Relaxed structures: P-421m AgYTe2(100) on P-4m2 HgCdTe2(001) [zincblende (100)]

4 cells of AgYTe2(100) on 6 of HgCdTe2(001), with [001] along [010]; the film is strained by −0.5% and −3.0% in the plane and +2.0% along its normal. The learned potential PET-MAD placed the film on the substrate, for up to three pairs of terminations. DFT then relaxed up to 6 Å on each side of the interface, with the rest of the substrate held and the rest of the film rigid, and the same atoms of each slab alone.

The interface (28 Ag, 24 Cd, 24 Hg, 104 Te and 28 Y atoms), relaxed in r2SCAN+rVV10:
208
Lattice="0 9.2178 0 -13.8267 -4.6089 0 0 0 64" pbc="T T F"
Hg -9.217 0.001 6.683
Hg 0.001 0.001 6.683
Hg -4.608 4.61 6.683
Te -9.216 -2.633 6.79
Te -13.825 1.976 6.79
Te -4.607 1.976 6.79
Te -9.22 2.632 6.801
Te -0.002 2.632 6.801
Te -4.611 7.241 6.801
Cd -11.518 -2.312 8.491
Cd -11.524 2.296 8.494
Cd -6.909 2.296 8.491
Cd -2.306 2.296 8.494
Cd -6.915 6.905 8.494
Cd -2.3 6.905 8.491
Te -11.511 -0.008 10.126
Te -6.926 -0.008 10.125
Te -2.294 -0.008 10.126
Te -11.534 4.601 10.125
Te -6.902 4.601 10.126
Te -2.317 4.601 10.125
Hg -9.218 0 11.773
Hg -4.609 0 11.773
Hg 0 0 11.773
Hg -9.218 4.609 11.773
Hg -4.609 4.609 11.773
Hg 0 4.609 11.773
Te -9.218 -2.304 13.419
Te -9.218 2.304 13.419
Te -4.609 2.304 13.419
Te 0 2.304 13.419
Te -4.609 6.913 13.419
Te 0 6.913 13.419
Cd -11.522 -2.304 15.051
Cd -6.913 -2.305 15.051
Cd -11.522 2.304 15.051
Cd -6.913 2.304 15.051
Cd -2.304 2.304 15.051
Cd -2.304 6.913 15.051
Te -11.522 0 16.682
Te -6.913 0 16.682
Te -2.304 0 16.682
Te -11.522 4.609 16.682
Te -6.913 4.609 16.682
Te -2.304 4.609 16.682
Hg -9.218 0 18.328
Hg -4.609 0 18.328
Hg 0 0 18.328
Hg -9.218 4.609 18.328
Hg -4.609 4.609 18.328
Hg 0 4.609 18.328
Te -9.218 -2.304 19.974
Te -9.218 2.304 19.974
Te -4.609 2.304 19.974
Te 0 2.304 19.974
Te -4.609 6.913 19.974
Te 0 6.913 19.974
Cd -11.522 -2.304 21.606
Cd -6.913 -2.305 21.606
Cd -11.522 2.304 21.606
Cd -6.913 2.304 21.606
Cd -2.304 2.304 21.606
Cd -2.304 6.913 21.606
Te -11.522 0 23.238
Te -6.913 0 23.238
Te -2.304 0 23.238
Te -11.522 4.609 23.238
Te -6.913 4.609 23.238
Te -2.304 4.609 23.238
Hg -9.218 0 24.883
Hg -4.609 0 24.883
Hg 0 0 24.883
Hg -9.218 4.609 24.883
Hg -4.609 4.609 24.883
Hg 0 4.609 24.883
Te -4.766 2.276 26.45
Te -13.665 -2.283 26.457
Te -13.666 2.277 26.464
Te -4.754 6.945 26.453
Te -9.222 -2.309 26.658
Te -9.229 2.304 26.655
Cd -2.304 2.265 27.786
Cd -2.297 6.976 27.806
Cd -11.52 -2.346 28.343
Cd -6.907 -2.262 28.351
Cd -11.517 2.278 28.352
Cd -6.922 2.288 28.351
Te -2.919 4.615 29.245
Te -1.722 0.018 29.379
Hg -0.404 4.561 29.912
Hg -4.306 0.05 29.959
Te -11.898 4.571 30.04
Te -6.521 4.618 29.985
Te -11.6 -0.045 30.137
Te -6.959 0.012 30.099
Hg -9.184 4.649 30.207
Te -3.299 6.964 32.23
Te -9.509 -2.268 32.338
Te -9.543 2.309 32.326
Te -3.252 2.325 32.251
Y -11.089 0.04 33.523
Y -11.091 4.647 33.515
Y -4.393 4.679 33.771
Y -4.369 0.065 33.852
Ag -1.494 1.758 34.221
Ag -1.556 6.516 34.246
Ag -8.107 1.287 34.331
Ag -8.106 5.881 34.341
Te -12.745 -2.305 34.997
Te -12.755 2.299 34.986
Te -5.84 2.4 35.322
Te -5.833 6.984 35.332
Te -2.437 4.421 36.033
Te -9.483 -0.291 36.119
Te -2.438 -0.201 36.091
Te -9.494 4.316 36.122
Ag -11.47 -3.408 37.437
Ag -11.469 1.202 37.424
Y -0.911 2.079 37.426
Y -0.911 6.668 37.434
Y -7.914 -2.612 37.495
Ag -4.474 1.146 37.523
Y -7.915 2.002 37.492
Ag -4.45 5.724 37.527
Te -13.398 -0.225 38.933
Te -6.485 -0.225 38.933
Te -13.398 4.384 38.933
Te -6.485 4.384 38.933
Te -9.955 -2.189 39.633
Te -9.955 2.419 39.633
Te -3.041 2.419 39.633
Te -3.041 7.028 39.633
Y -11.362 0.166 41.103
Y -4.449 0.166 41.103
Ag -7.902 1.085 41.098
Ag -0.989 1.085 41.098
Y -11.362 4.775 41.103
Y -4.449 4.775 41.103
Ag -7.902 5.694 41.098
Ag -0.989 5.694 41.098
Te -12.771 -2.184 42.565
Te -12.771 2.424 42.565
Te -5.857 2.424 42.565
Te -5.857 7.033 42.565
Te -9.302 -0.218 43.269
Te -2.389 -0.218 43.269
Te -9.302 4.391 43.269
Te -2.389 4.391 43.269
Ag -11.355 -3.49 44.733
Y -7.894 -2.572 44.738
Ag -11.355 1.119 44.733
Ag -4.442 1.119 44.733
Y -7.894 2.037 44.738
Y -0.98 2.037 44.738
Ag -4.442 5.728 44.733
Y -0.98 6.646 44.738
Te -13.398 -0.225 46.201
Te -6.485 -0.225 46.201
Te -13.398 4.384 46.201
Te -6.485 4.384 46.201
Te -9.955 -2.189 46.901
Te -9.955 2.419 46.901
Te -3.041 2.419 46.901
Te -3.041 7.028 46.901
Y -11.362 0.166 48.372
Y -4.449 0.166 48.372
Ag -7.902 1.085 48.366
Ag -0.989 1.085 48.366
Y -11.362 4.775 48.372
Y -4.449 4.775 48.372
Ag -7.902 5.694 48.366
Ag -0.989 5.694 48.366
Te -12.771 -2.184 49.833
Te -12.771 2.424 49.833
Te -5.857 2.424 49.833
Te -5.857 7.033 49.833
Te -9.302 -0.218 50.537
Te -2.389 -0.218 50.537
Te -9.302 4.391 50.537
Te -2.389 4.391 50.537
Ag -11.284 -3.446 51.966
Y -7.949 -2.544 52.001
Ag -11.284 1.163 51.966
Ag -4.37 1.163 51.966
Y -7.949 2.065 52.001
Y -1.035 2.065 52.001
Ag -4.37 5.772 51.966
Y -1.035 6.674 52.001
Te -13.327 -0.203 53.382
Te -6.413 -0.203 53.382
Te -13.327 4.406 53.382
Te -6.413 4.406 53.382
Te -9.904 -2.384 54.315
Te -9.904 2.225 54.315
Te -2.991 2.225 54.315
Te -2.991 6.834 54.315
Ag -7.268 1.905 55.173
Ag -0.354 1.905 55.173
Ag -7.268 6.514 55.173
Ag -0.354 6.514 55.173
Y -11.544 -0.087 55.739
Y -4.63 -0.087 55.739
Y -11.544 4.522 55.739
Y -4.63 4.522 55.739
Te -12.58 -2.406 57.342
Te -12.58 2.202 57.342
Te -5.667 2.202 57.342
Te -5.667 6.811 57.342

The strained slab of P-421m AgYTe2(100) alone (28 Ag, 56 Te and 28 Y atoms), relaxed in r2SCAN+rVV10:
112
Lattice="0 9.2178 0 -13.8267 -4.6089 0 0 0 38.4" pbc="T T F"
Te -10.122 -2.402 6.562
Te -10.122 2.208 6.562
Te -3.208 2.21 6.561
Te -3.208 6.818 6.561
Y -11.171 -0.081 8.185
Y -4.256 -0.079 8.184
Y -11.171 4.528 8.185
Y -4.257 4.529 8.184
Ag -8.536 -2.687 8.732
Ag -8.537 1.925 8.732
Ag -1.629 1.936 8.737
Ag -1.627 6.539 8.736
Te -12.821 -2.366 9.594
Te -12.82 2.242 9.595
Te -5.907 2.244 9.594
Te -5.907 6.854 9.594
Te -9.387 -0.201 10.55
Te -2.474 -0.199 10.55
Te -9.387 4.408 10.551
Te -2.475 4.409 10.551
Ag -11.428 -3.441 11.938
Y -7.856 -2.549 11.936
Ag -11.428 1.167 11.938
Ag -4.517 1.168 11.938
Y -7.856 2.06 11.936
Y -0.942 2.06 11.936
Ag -4.518 5.778 11.937
Y -0.942 6.669 11.936
Te -13.405 -0.213 13.396
Te -6.492 -0.213 13.396
Te -13.405 4.396 13.396
Te -6.492 4.396 13.396
Te -9.961 -2.178 14.096
Te -9.961 2.431 14.096
Te -3.048 2.431 14.096
Te -3.048 7.04 14.096
Y -11.369 0.178 15.566
Y -4.456 0.178 15.566
Ag -7.909 1.097 15.561
Ag -0.996 1.097 15.561
Y -11.369 4.786 15.566
Y -4.456 4.786 15.566
Ag -7.909 5.705 15.561
Ag -0.996 5.705 15.561
Te -12.777 -2.173 17.028
Te -12.777 2.436 17.028
Te -5.864 2.436 17.028
Te -5.864 7.045 17.028
Te -9.309 -0.206 17.732
Te -2.395 -0.206 17.732
Te -9.309 4.403 17.732
Te -2.395 4.403 17.732
Ag -11.362 -3.478 19.196
Y -7.9 -2.56 19.201
Ag -11.362 1.13 19.196
Ag -4.448 1.13 19.196
Y -7.9 2.049 19.201
Y -0.987 2.049 19.201
Ag -4.448 5.739 19.196
Y -0.987 6.658 19.201
Te -13.405 -0.213 20.664
Te -6.492 -0.213 20.664
Te -13.405 4.396 20.664
Te -6.492 4.396 20.664
Te -9.961 -2.178 21.364
Te -9.961 2.431 21.364
Te -3.048 2.431 21.364
Te -3.048 7.04 21.364
Y -11.369 0.178 22.835
Y -4.456 0.178 22.835
Ag -7.909 1.097 22.829
Ag -0.996 1.097 22.829
Y -11.369 4.786 22.835
Y -4.456 4.786 22.835
Ag -7.909 5.705 22.829
Ag -0.996 5.705 22.829
Te -12.777 -2.173 24.296
Te -12.777 2.436 24.296
Te -5.864 2.436 24.296
Te -5.864 7.045 24.296
Te -9.309 -0.206 25
Te -2.395 -0.206 25
Te -9.309 4.403 25
Te -2.395 4.403 25
Ag -11.29 -3.434 26.429
Ag -11.29 1.175 26.429
Ag -4.377 1.175 26.429
Ag -4.377 5.784 26.429
Y -7.955 -2.532 26.464
Y -7.955 2.077 26.464
Y -1.042 2.077 26.464
Y -1.042 6.686 26.464
Te -13.334 -0.191 27.845
Te -6.42 -0.191 27.845
Te -13.334 4.418 27.845
Te -6.42 4.418 27.845
Te -9.911 -2.372 28.777
Te -9.911 2.237 28.777
Te -2.997 2.237 28.777
Te -2.997 6.846 28.777
Ag -7.274 1.917 29.636
Ag -0.361 1.917 29.636
Ag -7.274 6.526 29.636
Ag -0.361 6.526 29.636
Y -11.55 -0.075 30.202
Y -4.637 -0.075 30.202
Y -11.55 4.533 30.202
Y -4.637 4.533 30.202
Te -12.587 -2.395 31.805
Te -12.587 2.214 31.805
Te -5.674 2.214 31.805
Te -5.674 6.823 31.805
